Relaxed point defects in Zr4C3N (Pm-3m)

Each is one defect in a periodic cell, named by the atoms that it adds and removes. Nearby atoms may have rearranged, and its site needn't be the most stable one. Unless it was free, the lattice is the bulk crystal's, which may come from another functional.

Cu in place of one Zr atom (C24CuN8Zr31), relaxed in r2SCAN:
64
Lattice="9.3594 0 0 0 9.3594 0 0 0 9.3594" pbc="T T T"
Zr 0 0.027 0.027
C 2.332 0.011 0.011
Zr 4.68 0.002 0.002
C 7.027 0.011 0.011
Zr 2.322 2.34 0.041
Zr 7.037 2.34 0.041
Zr 0 4.653 0.027
C 2.332 4.669 0.011
Zr 4.68 4.677 0.002
C 7.027 4.669 0.011
Zr 2.333 7.02 0.01
C 4.68 7.02 0.003
Zr 7.026 7.02 0.01
Zr 2.322 0.041 2.34
Zr 7.037 0.041 2.34
Cu 0 2.34 2.34
N 2.474 2.34 2.34
Zr 4.68 2.34 2.34
N 6.885 2.34 2.34
Zr 2.322 4.639 2.34
Zr 7.037 4.639 2.34
C 0 4.726 2.34
C 4.68 4.691 2.34
Zr 0 7.02 2.34
N 2.341 7.02 2.34
Zr 4.68 7.02 2.34
N 7.018 7.02 2.34
C 0 9.313 2.34
C 4.68 9.349 2.34
Zr 2.322 2.34 4.639
Zr 7.037 2.34 4.639
Zr 0 0.027 4.653
C 2.332 0.011 4.669
Zr 4.68 0.002 4.677
C 7.027 0.011 4.669
C 0 2.34 4.726
C 4.68 2.34 4.691
Zr 0 4.653 4.653
C 2.332 4.669 4.669
Zr 4.68 4.677 4.677
C 7.027 4.669 4.669
C 0 7.02 4.681
Zr 2.333 7.02 4.669
C 4.68 7.02 4.677
Zr 7.026 7.02 4.669
Zr 2.333 0.01 7.02
C 4.68 0.003 7.02
Zr 7.026 0.01 7.02
Zr 0 2.34 7.02
N 2.341 2.34 7.02
Zr 4.68 2.34 7.02
N 7.018 2.34 7.02
C 0 4.681 7.02
Zr 2.333 4.669 7.02
C 4.68 4.677 7.02
Zr 7.026 4.669 7.02
Zr 0 7.02 7.02
N 2.337 7.02 7.02
Zr 4.68 7.02 7.02
N 7.023 7.02 7.02
C 0 9.358 7.02
C 0 2.34 9.313
C 4.68 2.34 9.349
C 0 7.02 9.358

Cu in place of one C atom (C23CuN8Zr32), relaxed in r2SCAN:
64
Lattice="9.3594 0 0 0 9.3594 0 0 0 9.3594" pbc="T T T"
Cu 2.34 0 0
Zr 4.828 0 0
C 7.02 0 0
Zr 9.211 0 0
C 0.002 2.343 0
C 4.678 2.343 0
Zr 7.02 2.371 0
Zr 2.34 2.494 0
C 2.34 4.68 0
Zr 4.714 4.68 0
C 7.02 4.68 0
Zr 9.325 4.68 0
Zr 2.34 6.866 0
C 0.002 7.016 0
C 4.678 7.016 0
Zr 7.02 6.989 0
C 0.002 0 2.343
C 4.678 0 2.343
Zr 0.001 2.335 2.335
Zr 4.679 2.335 2.335
N 7.02 2.348 2.348
C 4.685 4.68 2.344
Zr 7.02 4.68 2.347
C 9.355 4.68 2.344
Zr 0.001 7.025 2.335
Zr 4.679 7.025 2.335
N 7.02 7.012 2.348
Zr 7.02 0 2.371
N 2.34 2.354 2.354
Zr 2.34 4.68 2.371
N 2.34 7.005 2.354
Zr 2.34 0 2.494
C 2.34 0 4.68
Zr 4.714 0 4.68
C 7.02 0 4.68
Zr 9.325 0 4.68
C 4.685 2.344 4.68
Zr 7.02 2.347 4.68
C 9.355 2.344 4.68
Zr 2.34 2.371 4.68
C 2.34 4.68 4.68
Zr 4.689 4.68 4.68
C 7.02 4.68 4.68
Zr 9.35 4.68 4.68
Zr 2.34 6.989 4.68
C 4.685 7.015 4.68
Zr 7.02 7.012 4.68
C 9.355 7.015 4.68
Zr 2.34 0 6.866
C 0.002 0 7.016
C 4.678 0 7.016
Zr 7.02 0 6.989
Zr 0.001 2.335 7.025
Zr 4.679 2.335 7.025
N 7.02 2.348 7.012
N 2.34 2.354 7.005
Zr 2.34 4.68 6.989
C 4.685 4.68 7.015
Zr 7.02 4.68 7.012
C 9.355 4.68 7.015
Zr 0.001 7.025 7.025
N 2.34 7.005 7.005
Zr 4.679 7.025 7.025
N 7.02 7.012 7.012

Cu in place of one N atom (C24CuN7Zr32), relaxed in r2SCAN:
64
Lattice="9.3594 0 0 0 9.3594 0 0 0 9.3594" pbc="T T T"
Zr 0.002 0.002 0.002
Zr 4.678 0.002 0.002
Zr 0.002 4.678 0.002
Zr 4.678 4.678 0.002
Cu 2.34 2.34 2.34
Zr 4.852 2.34 2.34
N 7.02 2.34 2.34
Zr 9.187 2.34 2.34
C 4.694 4.694 2.34
Zr 7.02 4.724 2.34
C 9.345 4.694 2.34
Zr 2.34 4.852 2.34
N 2.34 7.02 2.34
Zr 4.724 7.02 2.34
N 7.02 7.02 2.34
Zr 9.315 7.02 2.34
Zr 2.34 9.187 2.34
C 4.694 9.345 2.34
Zr 7.02 9.315 2.34
C 9.345 9.345 2.34
Zr 0.002 0.002 4.678
Zr 4.678 0.002 4.678
C 4.694 2.34 4.694
Zr 7.02 2.34 4.724
C 9.345 2.34 4.694
Zr 0.002 4.678 4.678
C 2.34 4.694 4.694
Zr 4.678 4.678 4.678
C 7.02 4.687 4.687
Zr 2.34 7.02 4.724
C 4.687 7.02 4.687
Zr 7.02 7.02 4.697
C 9.352 7.02 4.687
C 2.34 9.345 4.694
C 7.02 9.352 4.687
Zr 2.34 2.34 4.852
N 2.34 2.34 7.02
Zr 4.724 2.34 7.02
N 7.02 2.34 7.02
Zr 9.315 2.34 7.02
Zr 2.34 4.724 7.02
C 4.687 4.687 7.02
Zr 7.02 4.697 7.02
C 9.352 4.687 7.02
N 2.34 7.02 7.02
Zr 4.697 7.02 7.02
N 7.02 7.02 7.02
Zr 9.342 7.02 7.02
Zr 2.34 9.315 7.02
Zr 7.02 9.342 7.02
C 4.687 9.352 7.02
C 9.352 9.352 7.02
Zr 2.34 2.34 9.187
C 4.694 2.34 9.345
Zr 7.02 2.34 9.315
C 9.345 2.34 9.345
C 2.34 4.694 9.345
Zr 2.34 7.02 9.315
Zr 7.02 7.02 9.342
C 2.34 9.345 9.345
C 7.02 4.687 9.352
C 4.687 7.02 9.352
C 9.352 7.02 9.352
C 7.02 9.352 9.352
